Relaxed structures: amorphous Al73B11Si8Ti8 oxide

A learned potential made each cell by melting and quenching, and DFT then relaxed it at 0 K.

A cell of the glass, with its volume free (Al28B4O60Si3Ti3), relaxed in r2SCAN+rVV10:
98
Lattice="10.3511 0 0 0 10.3511 0 0 0 10.3511" pbc="T T T"
O 5.185 4 0.004
O 8.237 3.689 0.356
O 1.065 7.646 0.381
Al 6.758 4.691 0.509
Al 9.533 7.576 0.54
B 1.719 1.131 0.562
O 5.655 9.308 0.658
B 9.664 0.168 0.938
Ti 4.614 2.417 0.872
O 9.566 5.87 1.04
Si 9.689 4.29 1.066
Al 4.378 8.012 1.132
O 0.472 0.835 1.169
O 2.648 1.849 1.39
O 8.457 0.422 1.516
O 4.189 6.231 1.543
B 1.6 8.279 1.524
O 6.108 1.831 1.594
O 8.018 7.918 1.566
O 2.872 8.678 1.684
Al 7.158 9.527 1.667
O 6.827 5.393 2.069
O 10.26 3.634 2.349
O 4.25 3.489 2.408
O 0.584 8.43 2.437
Si 7.26 6.82 2.631
O 5.939 7.83 2.868
Al 4.021 5.163 2.978
Al 6.994 1.616 3.091
Al 2.705 2.692 3.101
O 6.76 10.208 3.241
O 2.4 4.497 3.482
O 8.332 2.572 3.636
Al 10.052 2.881 3.931
O 8.199 6.609 3.892
O 1.216 2.017 3.958
Si 0.79 8.452 4.111
Al 5.993 8.99 4.218
O 3.56 1.602 4.327
O 4.656 5.88 4.413
O 1.269 6.958 4.524
O 1.895 9.533 4.497
O 9.69 8.888 4.629
O 6.27 2.027 4.727
O 10.284 4.5 4.841
Al 1.53 5.282 4.779
Al 2.07 0.806 4.952
Al 8.915 5.572 5.048
O 4.81 9.77 5.245
Al 7.822 2.578 5.418
Al 4.906 1.209 5.459
O 7.669 4.392 5.614
O 6.95 8.5 5.607
O 9.471 1.988 5.688
Al 8.704 8.396 5.93
Al 4.193 6.043 6.038
O 2.663 4.972 6.184
O 9.27 6.698 6.364
O 1.752 1.062 6.714
O 4.462 7.59 6.827
Al 5.652 9.096 6.76
O 6.26 0.529 6.875
O 4.182 2.021 6.854
Al 0.189 1.733 7.035
Al 3.545 3.626 7.039
O 4.938 4.725 7.129
Ti 6.822 4.701 7.209
O 6.894 6.423 7.312
O 8.938 9.303 7.35
O 7.367 2.549 7.452
O 0.173 3.406 7.739
B 6.908 1.273 7.777
Al 9.386 6.228 8.044
O 1.869 7.932 8.015
Al 3.495 8.303 8.124
O 4.092 9.938 8.113
Al 3.143 1.248 8.32
O 8.377 4.728 8.337
O 2.657 3.076 8.431
O 9.619 1.305 8.529
O 6.233 8.769 8.475
O 0.552 5.771 8.667
Al 8.826 10.103 8.802
Ti 9.145 3.093 8.932
Al 1.414 4.21 8.933
Al 6.935 7.262 8.869
O 7.189 0.696 9.042
Al 1.799 6.849 9.336
O 8.656 7.282 9.275
Al 5.493 10.182 9.393
O 1.977 0.802 9.644
O 2.697 5.306 9.648
O 4.588 1.369 9.66
O 3.911 7.513 9.731
O 6.16 6.103 9.897
O 0.225 3.62 10.163
Al 4.338 5.679 10.184
O 9.536 9.466 10.312

A cell of the glass, with its volume free (Al28B4O60Si3Ti3), relaxed in r2SCAN+rVV10:
98
Lattice="10.201 0 0 0 10.201 0 0 0 10.201" pbc="T T T"
O 9.777 1.767 0.032
Al 5.618 6.751 0.434
O 4.657 1.922 0.571
B 6.531 9.35 0.731
Al 2.599 6.314 0.848
Ti 2.875 3.16 0.869
B 8.005 4.789 0.872
O 0.81 6.91 0.913
Al 6.422 2.042 0.96
O 7.555 3.423 1.02
O 0.863 0.072 1.199
O 6.922 5.806 1.209
O 1.225 3.248 1.342
O 5.988 8.274 1.4
O 6.893 0.274 1.463
O 4.19 6.775 1.499
Al 0.339 1.767 1.691
O 9.016 5.039 1.914
O 2.061 5.534 2.32
Al 0.341 5.874 2.395
Al 4.546 8.122 2.627
O 3.506 3.495 2.658
Al 1.481 9.79 2.731
O 6.085 2.137 2.849
O 9.233 2.134 2.868
Al 7.186 6.298 2.975
O 8.274 7.66 3.057
O 2.694 8.523 3.053
Al 6.534 0.475 3.209
O 1.603 1.297 3.198
Al 8.906 3.854 3.502
O 5.16 9.607 3.458
Al 4.73 2.841 3.71
Al 2.174 4.428 3.69
O 5.601 6.927 3.724
O 0.484 7.159 3.749
O 10.142 9.634 3.718
O 0.347 4.491 3.769
O 7.498 4.931 4.016
Si 9.416 8.164 4.081
Al 9.382 1.072 4.286
O 7.775 0.266 4.433
O 3.931 1.505 4.506
Al 2.207 7.377 4.524
O 2.903 5.758 4.694
Al 2.059 1.716 4.882
O 5.174 3.942 4.984
O 8.352 3.021 5.163
O 2.471 3.413 5.215
O 3.859 8.096 5.176
Ti 4.266 10.035 5.158
Si 5.154 7.141 5.289
O 0.308 1.816 5.463
Al 6.881 4.018 5.596
O 8.852 8.328 5.563
O 2.355 0.095 5.662
Al 7.376 9.321 5.847
O 5.754 0.021 5.973
Al 3.663 4.604 5.998
O 1.352 7.644 6.131
O 6.39 7.791 6.143
Al 9.667 3.102 6.382
O 4.931 5.975 6.386
O 10.047 4.785 6.839
O 6.219 2.573 6.911
O 7.395 5.089 6.965
Al 1.054 6.103 7.007
Ti 1.697 9.343 7.107
O 2.591 5.414 7.309
O 7.864 10.064 7.391
Al 6.38 6.448 7.482
B 5.011 2.636 7.606
O 4.31 3.803 7.657
O 3.369 8.919 7.739
O 0.648 0.389 7.812
Al 7.353 1.508 7.777
O 8.81 2.562 7.821
Al 8.824 5.614 8.062
O 4.579 1.447 8.192
O 7.811 7.159 8.304
O 0.126 6.643 8.403
Al 3.737 5.491 8.628
Al 8.018 8.864 8.686
O 5.414 6.137 8.983
B 3.088 8.618 9.127
O 1.638 8.936 9.264
O 3.117 7.166 9.45
O 7.065 1.84 9.466
Al 0.53 0.318 9.617
Si 3.893 0.995 9.616
Al 8.565 2.872 9.622
O 8.573 4.731 9.646
O 9.427 9.09 9.646
O 6.622 9.227 9.616
Al 0.379 7.771 9.701
O 2.415 1.668 9.809
O 3.86 9.6 9.972
O 3.128 4.756 10.141

A cell of the glass, with its volume free (Al29B5O63Si3Ti3), relaxed in r2SCAN+rVV10:
103
Lattice="10.5211 0 0 0 10.5211 0 0 0 10.5211" pbc="T T T"
Al 7.566 6.563 0.128
O 3.669 9.156 0.447
Al 7.024 9.884 0.644
Al 0.686 3.014 0.749
O 4.847 3.08 0.722
Al 3.807 7.426 0.886
O 3.552 0.877 1.031
O 0.536 4.844 1.082
Al 5.404 4.889 1.063
O 7.365 8.207 1.055
B 2.988 10.145 1.21
O 10.076 1.615 1.342
O 2.135 7.051 1.281
O 6.722 5.983 1.575
O 6.289 0.475 1.749
Al 4.994 1.588 1.839
O 1.926 9.82 1.968
O 1.829 2.812 2.08
O 4.825 7.67 2.332
O 4.264 5.095 2.471
Al 6.626 7.504 2.535
Al 1.467 8.191 2.482
B 9.809 1.179 2.63
Al 10.395 5.283 2.632
O 8.928 0.202 2.844
O 0.116 7.038 2.948
O 8.774 4.937 2.972
O 4.606 2.136 3.431
Si 1.26 2.789 3.556
O 6.372 3.93 3.563
Al 4.012 6.677 3.571
O 10.447 1.843 3.671
O 2.585 7.904 3.815
Al 4.645 3.941 3.94
O 0.8 4.379 3.899
O 6.986 8.814 3.866
Si 7.546 4.909 4.012
O 6.835 6.436 4.1
Al 7.917 10.275 4.151
B 10.376 7.385 4.324
O 10.254 8.693 4.5
O 2.247 2.451 4.741
O 3.927 5.398 4.799
O 6.871 0.951 4.944
Al 5.182 1.447 4.982
O 4.633 7.795 5.13
Al 6.395 7.774 5.203
Al 3.111 8.998 5.221
O 10.376 6.462 5.288
O 3.931 0.211 5.465
O 8.069 4.586 5.493
Al 0.703 5.003 5.572
O 1.545 10.158 5.614
Al 2.39 1.149 5.845
O 4.744 3.027 5.755
O 8.753 10.272 5.785
Al 10.405 9.576 6.014
Al 3.478 6.309 6.245
B 7.724 0.79 6.331
O 2.566 7.831 6.489
Al 8.814 3.544 6.606
O 2.165 5.089 6.559
O 8.398 1.931 6.713
O 0.021 3.85 6.695
O 6.951 7.663 6.792
O 6.776 0.285 7.236
O 1.826 1.961 7.344
Al 4.66 3.866 7.286
O 4.687 5.663 7.419
O 0.337 8.983 7.663
Al 1.62 3.865 7.77
B 7.368 7.727 8.049
Al 2.095 8.451 8.065
O 5.941 3.058 8.154
O 8.334 4.208 8.247
O 3.36 3.648 8.532
O 4.199 8.259 8.496
O 8.427 8.421 8.493
Al 6.286 0.946 8.715
Al 1.432 0.966 8.735
Al 4.961 6.73 8.802
O 2.47 10.069 8.773
O 4.453 1.135 8.974
O 0.803 4.884 9.009
O 10.304 0.633 9.077
Si 7.128 3.513 9.13
O 6.71 6.978 9.057
O 1.993 7.073 9.143
Ti 9.752 9.282 9.309
Al 9.653 4.631 9.378
Al 4.236 9.795 9.355
O 7.487 1.981 9.663
O 6.003 9.989 9.714
O 1.805 2.197 10.017
Ti 3.654 2.443 9.952
O 9.792 3.083 10.097
O 6.736 4.588 10.227
O 9.218 6.109 10.184
Al 9.17 1.428 10.263
O 4.533 6.153 10.43
Ti 0.861 6.525 10.356
O 0.115 8.261 10.49
O 8.58 10.295 10.472

A cell of the glass, with its volume free (Al28B4O60Si3Ti3), relaxed in r2SCAN+rVV10:
98
Lattice="10.3126 0 0 0 10.3126 0 0 0 10.3126" pbc="T T T"
O 8.507 0.293 0.122
O 5.171 6.09 0.147
O 6.458 9.003 0.076
O 1.448 9.49 0.117
O 6.202 1.736 0.181
Al 0.52 4.283 0.419
B 1.871 8.279 0.413
O 10.206 5.942 0.497
O 3.305 1.063 0.844
O 9.18 8.068 0.767
O 0.432 1.543 1.042
O 6.281 4.172 1.165
Al 7.584 8.534 1.413
Si 6.47 2.586 1.607
Al 8.97 0.924 1.704
O 1.637 7.813 1.776
Al 5.807 5.798 1.87
Al 10.288 7.101 1.87
O 1.261 3.823 2.021
O 6.935 7.078 1.991
O 7.955 2.297 2.099
O 5.173 2.176 2.426
O 3.995 9.295 2.444
Al 3.966 0.89 2.537
O 7.887 9.854 2.536
O 4.235 6.33 2.607
Al 3.153 7.721 2.631
Al 0.857 1.996 2.696
O 10.047 0.63 3.206
B 1.108 4.414 3.345
O 0.583 5.761 3.288
O 2.476 1.583 3.353
O 9.676 7.944 3.403
O 6.122 5.269 3.842
Al 9.086 9.596 3.79
O 0.218 3.266 3.95
Al 4.622 9.099 4.12
O 4.888 0.461 4.206
O 2.304 4.343 4.303
Al 4.764 6.426 4.319
O 8.474 5.378 4.351
Al 9.752 6.494 4.401
O 3.428 7.807 4.425
O 5.93 7.933 4.567
Al 2.709 2.629 4.729
B 7.21 5.148 4.677
O 4.35 2.859 5.243
O 8.277 9.19 5.402
O 8.801 1.738 5.546
Al 5.039 1.274 5.745
Ti 10.153 2.889 5.749
O 4.208 5.527 5.698
Si 6.811 8.487 5.848
O 1.483 2.024 5.956
O 6.968 4.792 6.027
O 10.123 7.124 5.979
Al 2.5 5.058 6.072
O 0.472 9.825 6.235
O 0.686 4.586 6.251
O 5.808 9.647 6.417
Ti 5.225 4.104 6.498
O 3.625 0.611 6.568
Al 9.555 8.64 6.635
O 6.174 2.26 6.734
O 7.323 7.299 6.753
Al 7.855 1.832 7.02
Ti 1.717 0.402 7.148
Al 0.351 5.979 7.209
O 3.221 3.888 7.276
O 2.086 6.394 7.292
O 9.041 3.035 7.626
Al 4.416 9.65 7.639
Al 7.39 5.748 7.739
O 2.632 9.184 7.832
O 5.544 5.154 7.98
O 7.916 0.435 8.098
O 9.293 5.814 8.204
Al 2.962 7.524 8.323
O 4.708 7.941 8.321
O 9.525 8.493 8.413
O 0.568 0.735 8.64
Si 2.928 3.426 8.799
O 5.143 0.362 8.855
O 2.72 1.784 8.901
B 8.727 3.6 8.903
O 7.427 4.123 8.908
Al 9.416 10.175 9.019
O 7.363 6.769 9.266
O 1.792 4.235 9.525
Al 6.822 0.282 9.619
O 4.412 3.385 9.559
Al 9.109 6.977 9.628
Al 5.808 4.57 9.717
Al 5.822 7.507 9.653
Al 4.436 1.586 9.909
O 9.498 3.47 9.967
O 2.462 7.357 9.956
Al 1.669 0.894 10.241

A cell of the glass, with its volume free (Al28B4O62Si3Ti4), relaxed in r2SCAN+rVV10:
101
Lattice="10.2979 0 0 0 10.2979 0 0 0 10.2979" pbc="T T T"
O 5.06 0.305 0.134
O 6.363 3.809 0.109
O 1.465 8.883 0.067
O 1.331 2.547 0.372
Al 0.145 3.808 0.352
Al 3.396 9.923 0.377
Al 5.465 2.127 0.469
O 6.813 7.53 0.615
O 9.89 0.381 0.651
O 8.852 3.099 0.659
Si 7.738 4.325 0.792
Al 0.415 6.835 1.026
Al 8.275 1.326 1.285
O 4.152 2.921 1.29
O 0.153 5.141 1.503
Al 5.328 7.242 1.491
O 3.969 8.392 1.555
O 2.395 0.312 1.757
O 6.677 1.959 1.869
O 4.263 5.905 1.963
Al 7.721 8.111 2.047
Al 0.555 0.659 2.202
O 7.848 9.804 2.21
O 7.745 4.904 2.285
O 9.247 7.267 2.258
Al 4.105 4.151 2.474
O 1.429 7.284 2.451
Al 3.134 7.239 2.675
O 9.343 1.527 2.769
Al 9.314 5.348 2.955
O 6.322 7.558 3.052
Si 2.972 0.679 3.264
O 2.526 4.27 3.272
O 0.014 9.595 3.288
Al 5.945 1.989 3.446
O 4.408 1.215 3.529
O 1.647 1.774 3.462
Al 0.139 7.846 3.596
Al 8.666 0.154 3.684
O 5.372 3.71 3.73
O 10.123 3.88 3.774
Si 1.414 3.367 3.943
O 2.771 9.634 4.102
O 3.803 7.13 4.295
O 7.048 0.923 4.396
O 9.542 6.375 4.428
Ti 5.485 7.343 4.696
O 0.935 7.853 5.196
O 7.664 3.771 5.391
Al 5.835 4.14 5.391
O 8.683 9.675 5.393
Al 9.476 3.687 5.483
Al 1.833 9.296 5.487
O 1.309 3.434 5.563
O 6.173 5.952 5.707
O 5.738 8.824 5.758
Al 6.963 10.102 5.763
O 0.957 0.439 5.958
Al 10.216 6.624 6.081
O 5.802 2.494 6.248
O 4.04 4.412 6.161
O 9.252 2.141 6.337
Al 9.597 0.435 6.583
Al 7.532 2.479 6.735
O 9.713 4.979 6.667
O 3.202 1.765 6.793
Al 2.398 3.336 6.912
B 3.656 5.439 6.974
O 2.739 9.352 7.013
O 4.157 6.717 7.078
O 7.449 0.636 7.277
Al 4.784 1.749 7.431
Al 6.153 6.385 7.524
Al 1.899 0.659 7.554
O 0.546 7.13 7.622
Ti 4.354 8.62 7.636
O 2.515 5.008 7.698
O 5.053 0.051 7.828
O 7.924 6.512 7.847
O 0.094 0 8.147
O 1.427 2.456 8.248
O 7.553 3.555 8.195
Al 8.764 4.931 8.255
O 5.616 4.981 8.392
O 5.937 7.996 8.391
Al 1.211 5.862 8.535
O 5.312 2.584 8.873
B 6.175 3.811 8.907
O 0.087 4.666 9.115
Ti 6.614 10.202 9.085
O 8.126 9.083 9.214
O 2.512 0.795 9.389
O 3.461 8.418 9.351
B 1.785 1.987 9.526
Al 7.955 7.257 9.508
Ti 9.973 9.408 9.671
B 2.273 7.927 9.836
O 7.426 1.138 9.964
O 8.168 5.454 9.998
O 1.887 6.61 10.026
O 9.661 7.538 10.085

A cell of the glass, with its volume free (Al28B4O60Si3Ti3), relaxed in r2SCAN+rVV10:
98
Lattice="10.2428 0 0 0 10.2428 0 0 0 10.2428" pbc="T T T"
O 6.366 0.502 0.161
O 6.781 6.024 0.357
O 6.922 8.436 0.413
O 3.786 0.018 0.469
O 9.246 0.012 0.461
Al 10.133 1.543 0.605
O 4.245 4.737 0.751
Al 9.253 4.381 0.993
B 6.884 7.191 0.984
Al 5.417 9.491 1.049
O 1.606 1.375 1.082
O 0.524 5.255 1.093
O 0.47 7.986 1.183
Al 3.622 6.396 1.365
O 9.258 2.726 1.6
O 4.701 7.827 1.552
Si 3.06 0.965 1.659
O 4.248 2.107 1.85
Al 0.681 6.669 2.21
Al 4.782 3.994 2.305
O 8.357 4.9 2.394
O 6.876 7.2 2.425
O 2.364 6.309 2.636
O 6.331 3.308 2.686
O 5.617 10.123 2.671
O 4.864 5.839 2.78
B 5.34 7.184 2.782
Al 5.919 1.595 2.913
O 2.932 10.173 2.923
Al 8.112 3.173 3.082
O 7.697 1.413 3.371
Al 8.122 6.297 3.392
O 9.731 6.979 3.493
O 3.597 3.742 3.62
Al 2.575 5.142 3.958
O 5.116 7.966 3.969
O 1.088 4.411 4.22
Al 4.713 9.891 4.234
O 10.224 10.13 4.297
O 4.795 1.543 4.394
Al 1.807 10.185 4.36
Al 8.484 0.361 4.528
O 1.481 8.196 4.617
O 8.112 8.84 4.59
O 2.108 1.668 4.653
Si 3.469 2.48 4.692
O 8.587 3.722 4.742
Al 9.892 8.341 4.686
O 7.435 6.399 4.996
Al 6.555 8.039 5.145
O 3.484 5.89 5.259
Al 0.031 3.9 5.434
O 3.337 9.608 5.364
Ti 3.031 7.762 5.481
O 5.976 9.748 5.554
Al 7.872 4.872 6.05
O 8.048 1.112 6.067
O 3.625 3.244 6.123
O 6.05 4.668 6.115
O 9.747 5.361 6.248
O 5.235 7.449 6.403
O 9.723 8.075 6.564
O 0.339 2.688 6.7
Ti 4.654 5.39 6.727
Al 6.661 0.388 6.934
O 2.532 7.345 7.092
O 10.07 0.104 7.228
Al 9.166 1.718 7.459
O 8.167 3.478 7.517
Al 9.627 6.55 7.499
B 9.666 9.139 7.492
Al 4.093 2.582 7.648
O 5.475 1.515 7.804
O 7.997 5.776 7.85
Si 5.314 8.017 7.957
O 6.569 9.06 8.046
Al 1.271 2.634 8.222
O 2.784 1.559 8.309
O 4.527 4.177 8.253
B 8.381 4.511 8.391
O 7.825 0.942 8.484
O 5.202 6.493 8.545
O 3.999 8.808 8.552
O 0.629 6.687 8.726
O 1.842 4.103 8.836
Al 2.242 7.656 8.766
O 9.134 8.692 8.756
O 10.19 1.981 9.136
Al 3.045 10.235 9.107
O 1.59 9.255 9.224
Al 6.497 1.808 9.268
O 9.053 4.504 9.546
Al 7.765 9.728 9.63
Ti 5.544 4.915 9.704
Al 1.327 5.418 9.76
O 6.467 3.402 9.891
O 2.699 6.591 10.099
Al 0.084 8.973 10.142
